Relaxed structures from a DFT study of H2 adsorbed on Si-terminated C54-TiSi2(111)

They can include metastable forms and reference structures, such as a clean host or a free molecule. Learned potentials proposed many of the starting structures, and made any amorphous part.

A slab (H2Si48Ti24), relaxed in rev-vdW-DF2 with the first 30 atoms held:
74
Lattice="11.8869 0 0 -3.2621 11.4608 0 0 0 22.5" pbc="T T F"
Si 0.07 2.651 6
Si 6.014 2.651 6
Si 2.945 6.471 6
Si 8.889 6.471 6
Si -0.123 10.292 6
Si 5.82 10.292 6
Si 3.042 1.896 6.934
Si 8.986 1.896 6.934
Si -0.026 5.716 6.934
Si 5.917 5.716 6.934
Si 2.849 9.536 6.934
Si 8.792 9.536 6.934
Ti 5.072 0.384 7.256
Ti 11.016 0.384 7.256
Ti 2.004 4.204 7.256
Ti 7.947 4.204 7.256
Ti -1.065 8.024 7.256
Ti 4.879 8.024 7.256
Ti -0.968 3.448 8.19
Ti 4.975 3.448 8.19
Ti 1.907 7.269 8.19
Ti 7.85 7.269 8.19
Ti -1.162 11.089 8.19
Ti 4.782 11.089 8.19
Si 1.062 1.936 8.512
Si 7.005 1.936 8.512
Si 3.937 5.757 8.512
Si 9.88 5.757 8.512
Si 0.868 9.577 8.512
Si 6.812 9.577 8.512
Si 3.997 1.211 9.458
Si 9.941 1.211 9.458
Si 0.929 5.031 9.458
Si 6.872 5.031 9.458
Si -2.14 8.852 9.458
Si 3.804 8.851 9.458
Si 2.92 3.453 9.735
Si 8.863 3.453 9.735
Si -0.148 7.273 9.735
Si 5.795 7.273 9.735
Si 2.726 11.093 9.735
Si 8.67 11.093 9.735
Si -0.049 2.703 10.538
Si 5.894 2.703 10.538
Si 2.826 6.523 10.538
Si 8.769 6.523 10.538
Si -0.243 10.343 10.538
Si 5.701 10.343 10.537
Ti 1.992 1.184 11.128
Ti 7.936 1.184 11.128
Ti -1.076 5.004 11.127
Ti 4.867 5.004 11.128
Ti 1.798 8.825 11.128
Ti 7.742 8.825 11.127
Ti 4.924 0.45 11.9
Ti 10.868 0.45 11.899
Ti 1.856 4.27 11.899
Ti 7.8 4.27 11.899
Ti -1.212 8.09 11.899
Ti 4.731 8.091 11.899
Si 3.807 2.752 12.261
Si 9.75 2.752 12.261
Si 0.738 6.572 12.261
Si 6.683 6.573 12.262
Si -2.33 10.392 12.261
Si 3.613 10.392 12.262
Si 0.199 2.607 12.897
Si 6.142 2.607 12.897
Si 3.073 6.428 12.897
Si 9.018 6.427 12.897
Si 0.004 10.247 12.898
Si 5.948 10.249 12.896
H 8.247 8.828 15.349
H 8.013 8.9 16.06

A slab (H2Si48Ti24), relaxed in rev-vdW-DF2 with the first 30 atoms held:
74
Lattice="11.8869 0 0 -3.2621 11.4608 0 0 0 22.5" pbc="T T F"
Si 0.07 2.651 6
Si 6.014 2.651 6
Si 2.945 6.471 6
Si 8.889 6.471 6
Si -0.123 10.292 6
Si 5.82 10.292 6
Si 3.042 1.896 6.934
Si 8.986 1.896 6.934
Si -0.026 5.716 6.934
Si 5.917 5.716 6.934
Si 2.849 9.536 6.934
Si 8.792 9.536 6.934
Ti 5.072 0.384 7.256
Ti 11.016 0.384 7.256
Ti 2.004 4.204 7.256
Ti 7.947 4.204 7.256
Ti -1.065 8.024 7.256
Ti 4.879 8.024 7.256
Ti -0.968 3.448 8.19
Ti 4.975 3.448 8.19
Ti 1.907 7.269 8.19
Ti 7.85 7.269 8.19
Ti -1.162 11.089 8.19
Ti 4.782 11.089 8.19
Si 1.062 1.936 8.512
Si 7.005 1.936 8.512
Si 3.937 5.757 8.512
Si 9.88 5.757 8.512
Si 0.868 9.577 8.512
Si 6.812 9.577 8.512
Si 3.997 1.211 9.458
Si 9.941 1.211 9.458
Si 0.929 5.031 9.458
Si 6.872 5.032 9.458
Si -2.14 8.852 9.458
Si 3.804 8.852 9.458
Si 2.92 3.453 9.735
Si 8.864 3.453 9.735
Si -0.148 7.273 9.735
Si 5.795 7.273 9.735
Si 2.726 11.093 9.735
Si 8.67 11.093 9.735
Si -0.049 2.703 10.538
Si 5.894 2.703 10.538
Si 2.826 6.523 10.538
Si 8.769 6.523 10.538
Si -0.243 10.343 10.538
Si 5.701 10.343 10.538
Ti 1.992 1.184 11.128
Ti 7.936 1.184 11.128
Ti -1.076 5.004 11.128
Ti 4.867 5.004 11.127
Ti 1.799 8.825 11.128
Ti 7.742 8.825 11.128
Ti 4.925 0.45 11.899
Ti 10.868 0.45 11.899
Ti 1.857 4.27 11.899
Ti 7.8 4.27 11.899
Ti -1.213 8.09 11.9
Ti 4.731 8.091 11.899
Si 3.808 2.752 12.262
Si 9.75 2.752 12.261
Si 0.738 6.572 12.261
Si 6.682 6.572 12.261
Si -2.33 10.393 12.261
Si 3.613 10.392 12.261
Si 0.198 2.608 12.897
Si 6.143 2.607 12.897
Si 3.074 6.428 12.897
Si 9.016 6.427 12.898
Si 0.005 10.248 12.897
Si 5.948 10.248 12.897
H 5.401 5.005 15.38
H 5.169 5.074 16.092

A slab (H2Si48Ti24), relaxed in rev-vdW-DF2 with the first 30 atoms held:
74
Lattice="11.8869 0 0 -3.2621 11.4608 0 0 0 22.5" pbc="T T F"
Si 0.07 2.651 6
Si 6.014 2.651 6
Si 2.945 6.471 6
Si 8.889 6.471 6
Si -0.123 10.292 6
Si 5.82 10.292 6
Si 3.042 1.896 6.934
Si 8.986 1.896 6.934
Si -0.026 5.716 6.934
Si 5.917 5.716 6.934
Si 2.849 9.536 6.934
Si 8.792 9.536 6.934
Ti 5.072 0.384 7.256
Ti 11.016 0.384 7.256
Ti 2.004 4.204 7.256
Ti 7.947 4.204 7.256
Ti -1.065 8.024 7.256
Ti 4.879 8.024 7.256
Ti -0.968 3.448 8.19
Ti 4.975 3.448 8.19
Ti 1.907 7.269 8.19
Ti 7.85 7.269 8.19
Ti -1.162 11.089 8.19
Ti 4.782 11.089 8.19
Si 1.062 1.936 8.512
Si 7.005 1.936 8.512
Si 3.937 5.757 8.512
Si 9.88 5.757 8.512
Si 0.868 9.577 8.512
Si 6.812 9.577 8.512
Si 3.997 1.211 9.458
Si 9.941 1.211 9.458
Si 0.929 5.032 9.458
Si 6.872 5.031 9.458
Si -2.14 8.852 9.458
Si 3.804 8.851 9.458
Si 2.92 3.453 9.735
Si 8.864 3.453 9.735
Si -0.148 7.273 9.735
Si 5.795 7.273 9.735
Si 2.727 11.093 9.735
Si 8.67 11.093 9.735
Si -0.049 2.703 10.538
Si 5.895 2.703 10.538
Si 2.826 6.523 10.538
Si 8.769 6.523 10.538
Si -0.242 10.343 10.538
Si 5.701 10.343 10.538
Ti 1.992 1.184 11.127
Ti 7.936 1.184 11.128
Ti -1.077 5.004 11.127
Ti 4.867 5.004 11.128
Ti 1.798 8.825 11.128
Ti 7.742 8.825 11.128
Ti 4.925 0.45 11.899
Ti 10.868 0.45 11.899
Ti 1.856 4.27 11.899
Ti 7.8 4.27 11.899
Ti -1.213 8.091 11.899
Ti 4.731 8.09 11.9
Si 3.807 2.752 12.261
Si 9.751 2.752 12.263
Si 0.738 6.572 12.26
Si 6.682 6.572 12.262
Si -2.33 10.392 12.261
Si 3.613 10.392 12.261
Si 0.2 2.606 12.897
Si 6.142 2.608 12.897
Si 3.073 6.427 12.898
Si 9.017 6.428 12.897
Si 0.005 10.248 12.897
Si 5.948 10.248 12.897
H -0.497 5.006 15.354
H -0.72 5.151 16.057

A slab (H2Si48Ti24), relaxed in rev-vdW-DF2 with the first 30 atoms held:
74
Lattice="11.8869 0 0 -3.2621 11.4608 0 0 0 22.5" pbc="T T F"
Si 0.07 2.651 6
Si 6.014 2.651 6
Si 2.945 6.471 6
Si 8.889 6.471 6
Si -0.123 10.292 6
Si 5.82 10.292 6
Si 3.042 1.896 6.934
Si 8.986 1.896 6.934
Si -0.026 5.716 6.934
Si 5.917 5.716 6.934
Si 2.849 9.536 6.934
Si 8.792 9.536 6.934
Ti 5.072 0.384 7.256
Ti 11.016 0.384 7.256
Ti 2.004 4.204 7.256
Ti 7.947 4.204 7.256
Ti -1.065 8.024 7.256
Ti 4.879 8.024 7.256
Ti -0.968 3.448 8.19
Ti 4.975 3.448 8.19
Ti 1.907 7.269 8.19
Ti 7.85 7.269 8.19
Ti -1.162 11.089 8.19
Ti 4.782 11.089 8.19
Si 1.062 1.936 8.512
Si 7.005 1.936 8.512
Si 3.937 5.757 8.512
Si 9.88 5.757 8.512
Si 0.868 9.577 8.512
Si 6.812 9.577 8.512
Si 3.997 1.211 9.458
Si 9.941 1.211 9.458
Si 0.929 5.031 9.458
Si 6.873 5.031 9.459
Si -2.139 8.852 9.458
Si 3.804 8.852 9.458
Si 2.92 3.453 9.735
Si 8.864 3.453 9.735
Si -0.148 7.273 9.735
Si 5.795 7.273 9.735
Si 2.727 11.093 9.735
Si 8.67 11.093 9.735
Si -0.05 2.702 10.538
Si 5.894 2.703 10.538
Si 2.825 6.523 10.538
Si 8.769 6.523 10.538
Si -0.243 10.343 10.538
Si 5.701 10.343 10.538
Ti 1.992 1.184 11.128
Ti 7.936 1.184 11.128
Ti -1.076 5.004 11.127
Ti 4.867 5.004 11.128
Ti 1.799 8.825 11.128
Ti 7.742 8.825 11.128
Ti 4.925 0.45 11.899
Ti 10.868 0.45 11.899
Ti 1.856 4.27 11.899
Ti 7.8 4.27 11.899
Ti -1.212 8.091 11.899
Ti 4.73 8.09 11.9
Si 3.807 2.752 12.262
Si 9.751 2.752 12.263
Si 0.738 6.572 12.261
Si 6.682 6.572 12.262
Si -2.33 10.392 12.262
Si 3.613 10.392 12.262
Si 0.2 2.606 12.897
Si 6.142 2.608 12.897
Si 3.073 6.427 12.898
Si 9.018 6.428 12.897
Si 0.005 10.247 12.897
Si 5.949 10.247 12.897
H -0.53 5.016 15.362
H -0.767 5.123 16.068

A slab (H2Si48Ti24), relaxed in rev-vdW-DF2 with the first 30 atoms held:
74
Lattice="11.8869 0 0 -3.2621 11.4608 0 0 0 22.5" pbc="T T F"
Si 0.07 2.651 6
Si 6.014 2.651 6
Si 2.945 6.471 6
Si 8.889 6.471 6
Si -0.123 10.292 6
Si 5.82 10.292 6
Si 3.042 1.896 6.934
Si 8.986 1.896 6.934
Si -0.026 5.716 6.934
Si 5.917 5.716 6.934
Si 2.849 9.536 6.934
Si 8.792 9.536 6.934
Ti 5.072 0.384 7.256
Ti 11.016 0.384 7.256
Ti 2.004 4.204 7.256
Ti 7.947 4.204 7.256
Ti -1.065 8.024 7.256
Ti 4.879 8.024 7.256
Ti -0.968 3.448 8.19
Ti 4.975 3.448 8.19
Ti 1.907 7.269 8.19
Ti 7.85 7.269 8.19
Ti -1.162 11.089 8.19
Ti 4.782 11.089 8.19
Si 1.062 1.936 8.512
Si 7.005 1.936 8.512
Si 3.937 5.757 8.512
Si 9.88 5.757 8.512
Si 0.868 9.577 8.512
Si 6.812 9.577 8.512
Si 3.997 1.211 9.458
Si 9.941 1.211 9.458
Si 0.929 5.032 9.458
Si 6.872 5.031 9.458
Si -2.14 8.851 9.458
Si 3.804 8.852 9.458
Si 2.92 3.453 9.735
Si 8.863 3.453 9.735
Si -0.149 7.273 9.735
Si 5.795 7.273 9.735
Si 2.726 11.093 9.735
Si 8.67 11.093 9.735
Si -0.049 2.703 10.537
Si 5.894 2.702 10.538
Si 2.826 6.523 10.538
Si 8.769 6.523 10.538
Si -0.243 10.343 10.538
Si 5.701 10.343 10.538
Ti 1.992 1.184 11.127
Ti 7.935 1.184 11.128
Ti -1.076 5.004 11.128
Ti 4.867 5.004 11.128
Ti 1.799 8.825 11.128
Ti 7.742 8.825 11.128
Ti 4.925 0.45 11.899
Ti 10.868 0.45 11.899
Ti 1.856 4.271 11.899
Ti 7.799 4.27 11.9
Ti -1.212 8.091 11.899
Ti 4.731 8.091 11.899
Si 3.806 2.752 12.261
Si 9.75 2.752 12.262
Si 0.738 6.572 12.261
Si 6.682 6.572 12.261
Si -2.329 10.393 12.262
Si 3.613 10.392 12.261
Si 0.198 2.608 12.896
Si 6.141 2.607 12.898
Si 3.073 6.427 12.897
Si 9.017 6.427 12.897
Si 0.006 10.247 12.897
Si 5.948 10.248 12.897
H 2.45 1.181 15.376
H 2.219 1.274 16.086
